Relaxed surfaces of Ca5B30Si4 (Amm2)

Miller indices refer to the conventional cell with roughly a = 4.1 Å, b = 4.1 Å, c = 104.9 Å. A slab's termination, or an adsorbate's site, needn't be the most stable one. Unless it was free, the lattice is the bulk crystal's, which may come from another functional.

A (100) slab with Ca10Si6 beyond the crystal's formula (B180Ca40Si30), relaxed in r2SCAN:
250
Lattice="4.1195 0 0 2.0598 52.4936 0 0 0 31.4903" pbc="T T F"
Si 2.06 26.522 8.515
Si 4.12 27.493 9.331
Ca 2.06 20.533 9.692
Si 4.12 23.118 9.665
Ca 2.06 4.114 9.85
Ca 2.06 8.252 9.848
Ca 2.06 12.374 9.844
Ca 2.06 16.483 9.842
Si 2.06 24.5 9.825
Ca 4.12 44.176 9.85
Ca 4.12 40.044 9.869
Ca 4.12 48.32 9.851
Ca 4.12 52.464 9.851
Ca 4.12 35.935 9.977
B 4.12 2.045 10.295
B 4.12 6.192 10.293
B 4.12 10.341 10.291
B 4.12 14.493 10.288
B 4.12 18.67 10.292
B 2.06 37.917 10.317
B 2.06 42.097 10.292
B 2.06 46.246 10.295
B 2.06 50.392 10.295
B 2.06 33.788 10.493
Si 4.12 29.323 10.769
B 4.12 0.815 11.591
B 1.222 2.044 11.59
B 2.897 2.044 11.59
B 4.12 3.273 11.592
B 4.12 4.961 11.59
B 1.222 6.19 11.59
B 2.897 6.19 11.59
B 4.12 7.419 11.591
B 4.12 9.108 11.588
B 1.222 10.336 11.59
B 2.898 10.336 11.59
B 4.12 11.565 11.592
B 4.12 13.254 11.583
B 1.222 14.48 11.589
B 2.898 14.48 11.589
B 4.12 15.714 11.588
B 4.12 17.404 11.581
B 1.225 18.62 11.586
B 2.895 18.62 11.586
B 4.12 19.881 11.617
Si 2.06 30.438 11.586
B 2.06 32.485 11.564
B 3.311 33.734 11.612
B 4.928 33.734 11.612
B 2.06 35.037 11.643
B 3.282 37.954 11.607
B 4.957 37.954 11.607
B 2.06 39.179 11.586
B 2.06 40.87 11.588
B 3.282 42.1 11.589
B 4.957 42.1 11.589
B 2.06 43.328 11.587
B 2.06 45.017 11.591
B 3.282 46.246 11.59
B 4.957 46.246 11.59
B 2.06 47.475 11.591
B 2.06 49.163 11.591
B 3.282 50.392 11.59
B 4.957 50.392 11.59
B 2.06 51.621 11.591
Si 4.12 21.907 11.683
B 2.06 36.718 11.651
Si 2.06 25.723 11.844
Si 4.12 27.009 11.843
B 4.12 2.044 12.835
B 4.12 6.188 12.835
B 4.12 10.333 12.836
B 4.12 14.479 12.835
B 4.12 18.623 12.835
B 2.06 33.721 12.792
B 2.06 37.968 12.849
B 2.06 42.099 12.833
B 2.06 46.247 12.835
B 2.06 50.392 12.835
Ca 2.06 4.109 13.701
Ca 2.06 8.239 13.701
Ca 2.06 12.352 13.702
Ca 2.06 16.431 13.7
Ca 2.06 20.387 13.683
Si 4.12 23.051 13.748
Ca 4.12 39.982 13.733
Ca 4.12 44.169 13.703
Ca 4.12 48.322 13.701
Ca 4.12 52.465 13.701
Si 2.06 24.349 13.773
Si 2.06 29.475 13.791
Ca 4.12 35.664 13.773
Si 4.12 28.22 13.874
B 4.12 2.042 14.511
B 4.12 6.183 14.511
B 4.12 10.322 14.511
B 4.12 14.46 14.51
B 4.12 18.602 14.51
B 2.06 33.824 14.519
B 2.06 37.981 14.517
B 2.06 42.112 14.511
B 2.06 46.252 14.511
B 2.06 50.393 14.511
B 4.12 0.807 15.745
B 1.229 2.041 15.745
B 2.891 2.041 15.745
B 4.12 3.276 15.745
B 4.12 4.948 15.745
B 1.229 6.182 15.745
B 2.891 6.182 15.745
B 4.12 7.416 15.745
B 4.12 9.087 15.745
B 1.229 10.321 15.745
B 2.891 10.321 15.745
B 4.12 11.555 15.745
B 4.12 13.223 15.745
B 1.23 14.453 15.745
B 2.89 14.453 15.745
B 4.12 15.689 15.745
B 4.12 17.352 15.745
B 1.232 18.563 15.745
B 2.888 18.563 15.745
B 4.12 19.832 15.745
Si 4.12 21.813 15.745
Si 2.06 25.604 15.745
Si 4.12 26.836 15.745
Si 2.06 30.722 15.745
B 2.06 32.636 15.745
B 3.296 33.828 15.745
B 4.943 33.828 15.745
B 2.06 35.074 15.745
B 2.06 36.743 15.745
B 3.289 37.975 15.745
B 4.95 37.975 15.745
B 2.06 39.211 15.745
B 2.06 40.882 15.745
B 3.288 42.113 15.745
B 4.951 42.113 15.745
B 2.06 43.347 15.745
B 2.06 45.019 15.745
B 3.288 46.252 15.745
B 4.951 46.252 15.745
B 2.06 47.486 15.745
B 2.06 49.159 15.745
B 3.289 50.393 15.745
B 4.95 50.393 15.745
B 2.06 51.628 15.745
B 4.12 2.042 16.979
B 4.12 6.183 16.979
B 4.12 10.322 16.98
B 4.12 14.46 16.981
B 4.12 18.602 16.98
B 2.06 33.824 16.971
B 2.06 37.981 16.974
B 2.06 42.112 16.98
B 2.06 46.252 16.979
B 2.06 50.393 16.979
Si 4.12 28.22 17.616
Si 4.12 23.051 17.743
Si 2.06 24.349 17.717
Si 2.06 29.475 17.7
Ca 4.12 35.664 17.717
Ca 2.06 4.109 17.79
Ca 2.06 8.239 17.79
Ca 2.06 12.352 17.788
Ca 2.06 16.431 17.791
Ca 2.06 20.387 17.807
Ca 4.12 39.982 17.757
Ca 4.12 44.169 17.787
Ca 4.12 48.322 17.789
Ca 4.12 52.465 17.789
B 2.06 37.968 18.641
B 4.12 2.044 18.655
B 4.12 6.188 18.655
B 4.12 10.333 18.654
B 4.12 14.479 18.655
B 4.12 18.623 18.656
B 2.06 33.721 18.698
B 2.06 42.099 18.657
B 2.06 46.247 18.656
B 2.06 50.392 18.655
Si 2.06 25.723 19.646
Si 4.12 27.009 19.648
Si 4.12 21.907 19.807
B 2.06 35.037 19.848
B 2.06 36.718 19.84
B 4.12 0.815 19.899
B 1.222 2.044 19.9
B 2.897 2.044 19.9
B 4.12 3.273 19.899
B 4.12 4.961 19.9
B 1.222 6.19 19.9
B 2.897 6.19 19.9
B 4.12 7.419 19.899
B 4.12 9.108 19.902
B 1.222 10.336 19.9
B 2.898 10.336 19.9
B 4.12 11.565 19.898
B 4.12 13.254 19.907
B 1.222 14.48 19.901
B 2.898 14.48 19.901
B 4.12 15.714 19.902
B 4.12 17.404 19.909
B 1.225 18.62 19.905
B 2.895 18.62 19.905
B 4.12 19.881 19.874
Si 2.06 30.438 19.905
B 2.06 32.485 19.926
B 3.311 33.734 19.878
B 4.928 33.734 19.878
B 3.282 37.954 19.883
B 4.957 37.954 19.883
B 2.06 39.179 19.904
B 2.06 40.87 19.902
B 3.282 42.1 19.901
B 4.957 42.1 19.901
B 2.06 43.328 19.904
B 2.06 45.017 19.899
B 3.282 46.246 19.9
B 4.957 46.246 19.9
B 2.06 47.475 19.9
B 2.06 49.163 19.899
B 3.282 50.392 19.9
B 4.957 50.392 19.9
B 2.06 51.621 19.899
Si 4.12 29.323 20.721
B 2.06 33.788 20.997
B 4.12 2.045 21.196
B 4.12 6.192 21.197
B 4.12 10.341 21.199
B 4.12 14.493 21.202
B 4.12 18.67 21.198
B 2.06 37.917 21.173
B 2.06 42.097 21.198
B 2.06 46.246 21.196
B 2.06 50.392 21.195
Ca 4.12 35.935 21.513
Ca 2.06 4.114 21.641
Ca 2.06 8.252 21.643
Ca 2.06 12.374 21.646
Ca 2.06 16.483 21.648
Ca 4.12 40.044 21.621
Ca 4.12 44.176 21.64
Ca 4.12 48.32 21.639
Ca 4.12 52.464 21.64
Si 2.06 24.5 21.666
Ca 2.06 20.533 21.798
Si 4.12 23.118 21.825
Si 4.12 27.493 22.159
Si 2.06 26.522 22.975

A (100) slab with Ca10Si4 beyond the crystal's formula (B180Ca40Si28), relaxed in r2SCAN:
248
Lattice="4.1195 0 0 2.0598 52.4936 0 0 0 27.3727" pbc="T T F"
Si 4.12 22.805 7.417
Si 2.06 29.574 7.545
Ca 2.06 20.371 7.62
Ca 2.06 0.012 7.79
Ca 2.06 4.135 7.789
Ca 2.06 8.252 7.788
Ca 2.06 12.352 7.788
Ca 2.06 16.427 7.798
Ca 4.12 40.153 7.806
Ca 4.12 44.26 7.79
Ca 4.12 48.381 7.79
Ca 4.12 36.07 7.921
B 4.12 2.076 8.236
B 4.12 6.204 8.235
B 4.12 10.335 8.232
B 4.12 14.473 8.233
B 2.06 42.195 8.234
B 2.06 46.318 8.237
B 2.06 50.444 8.237
B 4.12 18.618 8.253
B 2.06 38.044 8.255
Si 2.06 23.494 8.427
Si 4.12 28.651 8.372
B 2.06 33.918 8.469
B 4.12 0.852 9.532
B 1.222 2.076 9.532
B 2.897 2.076 9.532
B 4.12 3.3 9.533
B 4.12 4.978 9.53
B 1.222 6.202 9.532
B 2.897 6.202 9.532
B 4.12 7.427 9.532
B 4.12 9.106 9.527
B 1.222 10.329 9.531
B 2.898 10.329 9.531
B 4.12 11.555 9.533
B 4.12 13.235 9.523
B 1.222 14.458 9.535
B 2.898 14.458 9.535
B 4.12 15.688 9.539
B 4.12 17.37 9.541
B 1.224 18.594 9.544
B 2.896 18.594 9.544
B 3.282 38.075 9.548
B 4.957 38.075 9.548
B 2.06 39.294 9.529
B 2.06 40.971 9.528
B 3.282 42.194 9.532
B 4.957 42.194 9.532
B 2.06 43.417 9.531
B 2.06 45.095 9.533
B 3.282 46.318 9.533
B 4.957 46.318 9.533
B 2.06 47.542 9.533
B 2.06 49.22 9.532
B 3.282 50.443 9.533
B 4.957 50.443 9.533
B 2.06 51.667 9.533
B 4.12 19.837 9.584
Si 4.12 21.873 9.595
Si 2.06 30.674 9.609
B 2.06 32.652 9.58
B 3.312 33.886 9.579
B 4.927 33.886 9.579
B 2.06 35.186 9.604
B 2.06 36.85 9.582
Si 2.06 25.467 9.765
Si 4.12 26.753 9.759
B 4.12 2.074 10.777
B 4.12 6.2 10.777
B 4.12 10.326 10.777
B 4.12 14.449 10.78
B 4.12 18.569 10.792
B 2.06 33.904 10.758
B 2.06 38.08 10.789
B 2.06 42.189 10.776
B 2.06 46.316 10.777
B 2.06 50.442 10.777
Ca 2.06 0.008 11.641
Ca 2.06 4.129 11.641
Ca 2.06 8.242 11.642
Ca 2.06 12.334 11.647
Ca 4.12 44.241 11.643
Ca 4.12 48.376 11.641
Ca 2.06 16.384 11.66
Ca 2.06 20.324 11.682
Si 4.12 23.022 11.697
Si 4.12 28.151 11.708
Si 2.06 29.478 11.677
Ca 4.12 35.757 11.742
Ca 4.12 40.071 11.672
Si 2.06 24.278 11.773
B 4.12 2.069 12.452
B 4.12 6.192 12.452
B 4.12 10.31 12.451
B 4.12 14.425 12.451
B 4.12 18.545 12.456
B 2.06 33.9 12.471
B 2.06 38.064 12.457
B 2.06 42.187 12.452
B 2.06 46.313 12.453
B 2.06 50.439 12.453
B 4.12 0.839 13.686
B 1.229 2.068 13.686
B 2.891 2.068 13.686
B 4.12 3.298 13.686
B 4.12 4.961 13.686
B 1.229 6.19 13.686
B 2.891 6.19 13.686
B 4.12 7.419 13.686
B 4.12 9.08 13.686
B 1.229 10.308 13.686
B 2.89 10.308 13.686
B 4.12 11.536 13.686
B 4.12 13.193 13.686
B 1.23 14.418 13.686
B 2.889 14.418 13.686
B 4.12 15.648 13.686
B 4.12 17.3 13.686
B 1.232 18.504 13.686
B 2.887 18.504 13.686
B 4.12 19.772 13.686
Si 4.12 21.742 13.686
Si 2.06 25.617 13.686
Si 4.12 26.862 13.686
Si 2.06 30.733 13.686
B 2.06 32.683 13.686
B 3.296 33.894 13.686
B 4.943 33.894 13.686
B 2.06 35.144 13.686
B 2.06 36.818 13.686
B 3.289 38.053 13.686
B 4.95 38.053 13.686
B 2.06 39.287 13.686
B 2.06 40.955 13.686
B 3.288 42.185 13.686
B 4.951 42.185 13.686
B 2.06 43.416 13.686
B 2.06 45.082 13.686
B 3.289 46.312 13.686
B 4.95 46.312 13.686
B 2.06 47.543 13.686
B 2.06 49.208 13.686
B 3.289 50.438 13.686
B 4.95 50.438 13.686
B 2.06 51.668 13.686
B 4.12 2.069 14.92
B 4.12 6.192 14.921
B 4.12 10.31 14.921
B 4.12 14.425 14.922
B 4.12 18.545 14.917
B 2.06 33.9 14.902
B 2.06 38.064 14.916
B 2.06 42.187 14.92
B 2.06 46.313 14.92
B 2.06 50.439 14.92
Si 2.06 24.278 15.599
Ca 4.12 35.757 15.631
Ca 2.06 0.008 15.732
Ca 2.06 4.129 15.732
Ca 2.06 8.242 15.73
Ca 2.06 12.334 15.725
Ca 2.06 16.384 15.712
Ca 2.06 20.324 15.691
Si 4.12 23.022 15.675
Si 4.12 28.151 15.665
Si 2.06 29.478 15.695
Ca 4.12 40.071 15.7
Ca 4.12 44.241 15.73
Ca 4.12 48.376 15.732
B 4.12 2.074 16.596
B 4.12 6.2 16.596
B 4.12 10.326 16.595
B 4.12 14.449 16.593
B 4.12 18.569 16.58
B 2.06 33.904 16.615
B 2.06 38.08 16.584
B 2.06 42.189 16.597
B 2.06 46.316 16.596
B 2.06 50.442 16.596
Si 2.06 25.467 17.607
Si 4.12 26.753 17.613
B 4.12 0.852 17.841
B 1.222 2.076 17.841
B 2.897 2.076 17.841
B 4.12 3.3 17.84
B 4.12 4.978 17.843
B 1.222 6.202 17.841
B 2.897 6.202 17.841
B 4.12 7.427 17.84
B 4.12 9.106 17.846
B 1.222 10.329 17.842
B 2.898 10.329 17.842
B 4.12 11.555 17.84
B 1.222 14.458 17.838
B 2.898 14.458 17.838
B 4.12 15.688 17.834
B 4.12 17.37 17.832
B 1.224 18.594 17.829
B 2.896 18.594 17.829
B 4.12 19.837 17.789
Si 4.12 21.873 17.777
Si 2.06 30.674 17.764
B 2.06 32.652 17.793
B 3.312 33.886 17.794
B 4.927 33.886 17.794
B 2.06 35.186 17.769
B 2.06 36.85 17.791
B 3.282 38.075 17.825
B 4.957 38.075 17.825
B 2.06 39.294 17.844
B 2.06 40.971 17.845
B 3.282 42.194 17.841
B 4.957 42.194 17.841
B 2.06 43.417 17.842
B 2.06 45.095 17.84
B 3.282 46.318 17.84
B 4.957 46.318 17.84
B 2.06 47.542 17.839
B 2.06 49.22 17.84
B 3.282 50.443 17.84
B 4.957 50.443 17.84
B 2.06 51.667 17.84
B 4.12 13.235 17.85
Si 2.06 23.494 18.946
B 2.06 33.918 18.904
Si 4.12 28.651 19.001
B 4.12 2.076 19.137
B 4.12 6.204 19.138
B 4.12 10.335 19.141
B 4.12 14.473 19.14
B 4.12 18.618 19.12
B 2.06 38.044 19.117
B 2.06 42.195 19.138
B 2.06 46.318 19.136
B 2.06 50.444 19.136
Ca 4.12 36.07 19.452
Ca 2.06 0.012 19.583
Ca 2.06 4.135 19.584
Ca 2.06 8.252 19.585
Ca 2.06 12.352 19.585
Ca 2.06 16.427 19.575
Ca 4.12 40.153 19.567
Ca 4.12 44.26 19.583
Ca 4.12 48.381 19.582
Ca 2.06 20.371 19.753
Si 2.06 29.574 19.828
Si 4.12 22.805 19.956

A (100) slab with Ca10Si12 beyond the crystal's formula (B180Ca40Si36), relaxed in r2SCAN:
256
Lattice="4.1195 0 0 2.0598 52.4936 0 0 0 35.6078" pbc="T T F"
Si 4.12 28.885 8.416
Si 2.06 29.2 9.681
Si 4.12 27.054 9.906
Si 2.06 25.998 10.312
Si 4.12 22.902 11.725
Ca 2.06 20.406 11.762
Ca 2.06 0.005 11.905
Ca 2.06 4.118 11.905
Ca 2.06 8.224 11.902
Ca 2.06 12.317 11.898
Ca 2.06 16.399 11.902
Si 2.06 24.255 11.92
Ca 4.12 40.176 11.922
Ca 4.12 44.274 11.906
Ca 4.12 48.385 11.906
Si 2.06 29.229 12.045
Ca 4.12 36.101 12.026
Si 4.12 28.012 12.136
B 4.12 10.3 12.35
B 4.12 14.424 12.346
B 4.12 2.064 12.353
B 4.12 6.181 12.352
B 4.12 18.581 12.363
B 2.06 38.081 12.374
B 2.06 42.217 12.353
B 2.06 46.329 12.355
B 2.06 50.443 12.354
B 2.06 33.98 12.556
B 4.12 0.842 13.649
B 1.222 2.063 13.65
B 2.897 2.063 13.65
B 4.12 3.285 13.65
B 4.12 4.958 13.648
B 1.222 6.179 13.649
B 2.897 6.179 13.649
B 4.12 7.401 13.649
B 4.12 9.075 13.645
B 1.222 10.295 13.649
B 2.897 10.295 13.649
B 4.12 11.518 13.65
B 4.12 13.192 13.639
B 1.222 14.411 13.648
B 2.897 14.411 13.648
B 4.12 15.638 13.645
B 4.12 17.315 13.642
B 2.06 39.326 13.649
B 2.06 40.996 13.646
B 3.282 42.217 13.65
B 4.957 42.217 13.65
B 2.06 43.436 13.649
B 2.06 45.108 13.65
B 2.06 49.221 13.649
B 1.225 18.524 13.655
B 2.894 18.524 13.655
B 4.12 19.779 13.7
B 2.06 32.714 13.66
B 3.31 33.948 13.683
B 4.929 33.948 13.683
B 2.06 35.23 13.72
B 2.06 36.887 13.697
B 3.283 38.11 13.665
B 4.956 38.11 13.665
B 3.282 46.329 13.65
B 4.957 46.329 13.65
B 2.06 47.549 13.651
B 3.282 50.442 13.65
B 4.957 50.442 13.65
B 2.06 51.664 13.65
Si 4.12 21.789 13.78
Si 2.06 30.763 13.787
Si 2.06 25.467 13.955
Si 4.12 26.694 14.027
B 4.12 2.062 14.894
B 4.12 6.177 14.894
B 4.12 10.291 14.895
B 4.12 14.408 14.893
B 4.12 18.516 14.902
B 2.06 33.943 14.869
B 2.06 38.111 14.906
B 2.06 42.21 14.893
B 2.06 46.326 14.894
B 2.06 50.441 14.894
Ca 2.06 0.002 15.757
Ca 2.06 4.112 15.758
Ca 2.06 8.211 15.758
Ca 2.06 12.293 15.76
Ca 2.06 16.343 15.76
Ca 2.06 20.273 15.754
Si 4.12 28.206 15.843
Si 2.06 29.529 15.81
Ca 4.12 40.091 15.788
Ca 4.12 44.253 15.759
Ca 4.12 48.38 15.757
Si 4.12 22.922 15.851
Si 2.06 24.195 15.899
Ca 4.12 35.791 15.853
B 4.12 2.058 16.57
B 4.12 6.169 16.57
B 4.12 10.277 16.569
B 4.12 14.383 16.568
B 4.12 18.488 16.571
B 2.06 33.932 16.584
B 2.06 38.09 16.575
B 2.06 42.205 16.57
B 2.06 46.322 16.57
B 2.06 50.437 16.57
B 4.12 0.829 17.804
B 1.229 2.056 17.804
B 2.891 2.056 17.804
B 4.12 3.283 17.804
B 4.12 4.941 17.804
B 1.229 6.168 17.804
B 2.891 6.168 17.804
B 4.12 7.394 17.804
B 4.12 9.05 17.804
B 1.229 10.276 17.804
B 2.89 10.276 17.804
B 4.12 11.501 17.804
B 4.12 13.154 17.804
B 1.23 14.375 17.804
B 2.889 14.375 17.804
B 4.12 15.602 17.804
B 4.12 17.248 17.804
B 1.233 18.45 17.804
B 2.887 18.45 17.804
B 4.12 19.709 17.804
Si 4.12 21.666 17.804
Si 2.06 25.595 17.804
Si 4.12 26.885 17.804
Si 2.06 30.779 17.804
B 2.06 32.721 17.804
B 3.296 33.926 17.804
B 4.943 33.926 17.804
B 2.06 35.174 17.804
B 2.06 36.845 17.804
B 3.289 38.077 17.804
B 4.95 38.077 17.804
B 2.06 39.31 17.804
B 2.06 40.974 17.804
B 3.288 42.202 17.804
B 4.951 42.202 17.804
B 2.06 43.431 17.804
B 2.06 45.093 17.804
B 3.289 46.321 17.804
B 4.95 46.321 17.804
B 2.06 47.549 17.804
B 2.06 49.209 17.804
B 3.289 50.436 17.804
B 4.95 50.436 17.804
B 2.06 51.664 17.804
B 4.12 2.058 19.038
B 4.12 6.169 19.038
B 4.12 10.277 19.039
B 4.12 14.383 19.04
B 4.12 18.488 19.037
B 2.06 33.932 19.023
B 2.06 38.09 19.033
B 2.06 42.205 19.038
B 2.06 46.322 19.037
B 2.06 50.437 19.038
Si 2.06 24.195 19.708
Ca 2.06 8.211 19.85
Ca 2.06 12.293 19.848
Ca 2.06 16.343 19.848
Si 4.12 22.922 19.757
Si 4.12 28.206 19.765
Si 2.06 29.529 19.797
Ca 4.12 35.791 19.755
Ca 4.12 40.091 19.82
Ca 4.12 44.253 19.849
Ca 2.06 0.002 19.85
Ca 2.06 4.112 19.85
Ca 2.06 20.273 19.853
Ca 4.12 48.38 19.85
B 4.12 2.062 20.714
B 4.12 6.177 20.714
B 4.12 10.291 20.713
B 4.12 14.408 20.715
B 4.12 18.516 20.706
B 2.06 33.943 20.739
B 2.06 38.111 20.702
B 2.06 42.21 20.714
B 2.06 46.326 20.713
B 2.06 50.441 20.714
Si 4.12 26.694 21.581
Si 2.06 25.467 21.653
Si 4.12 21.789 21.828
Si 2.06 30.763 21.82
B 4.12 19.779 21.907
B 2.06 32.714 21.948
B 3.31 33.948 21.924
B 4.929 33.948 21.924
B 2.06 35.23 21.888
B 2.06 36.887 21.911
B 3.283 38.11 21.942
B 4.956 38.11 21.942
B 4.12 0.842 21.959
B 1.222 2.063 21.958
B 2.897 2.063 21.958
B 4.12 3.285 21.958
B 4.12 4.958 21.96
B 1.222 6.179 21.959
B 2.897 6.179 21.959
B 4.12 7.401 21.958
B 4.12 9.075 21.963
B 1.222 10.295 21.959
B 2.897 10.295 21.959
B 4.12 11.518 21.958
B 4.12 13.192 21.969
B 1.222 14.411 21.96
B 2.897 14.411 21.96
B 4.12 15.638 21.963
B 4.12 17.315 21.966
B 1.225 18.524 21.953
B 2.894 18.524 21.953
B 2.06 39.326 21.959
B 2.06 40.996 21.962
B 3.282 42.217 21.958
B 4.957 42.217 21.958
B 2.06 43.436 21.959
B 2.06 45.108 21.958
B 3.282 46.329 21.958
B 4.957 46.329 21.958
B 2.06 47.549 21.957
B 2.06 49.221 21.958
B 3.282 50.442 21.958
B 4.957 50.442 21.958
B 2.06 51.664 21.958
B 2.06 33.98 23.052
B 4.12 18.581 23.245
B 2.06 38.081 23.234
B 4.12 2.064 23.254
B 4.12 6.181 23.256
B 4.12 10.3 23.258
B 4.12 14.424 23.262
B 2.06 42.217 23.255
B 2.06 46.329 23.253
B 2.06 50.443 23.254
Si 4.12 28.012 23.471
Si 2.06 29.229 23.563
Ca 4.12 36.101 23.582
Ca 2.06 0.005 23.702
Ca 2.06 4.118 23.703
Ca 2.06 8.224 23.705
Ca 2.06 12.317 23.71
Ca 2.06 16.399 23.706
Si 2.06 24.255 23.688
Ca 4.12 40.176 23.686
Ca 4.12 44.274 23.702
Ca 4.12 48.385 23.702
Ca 2.06 20.406 23.846
Si 4.12 22.902 23.883
Si 2.06 25.998 25.296
Si 4.12 27.054 25.701
Si 2.06 29.2 25.927
Si 4.12 28.885 27.192
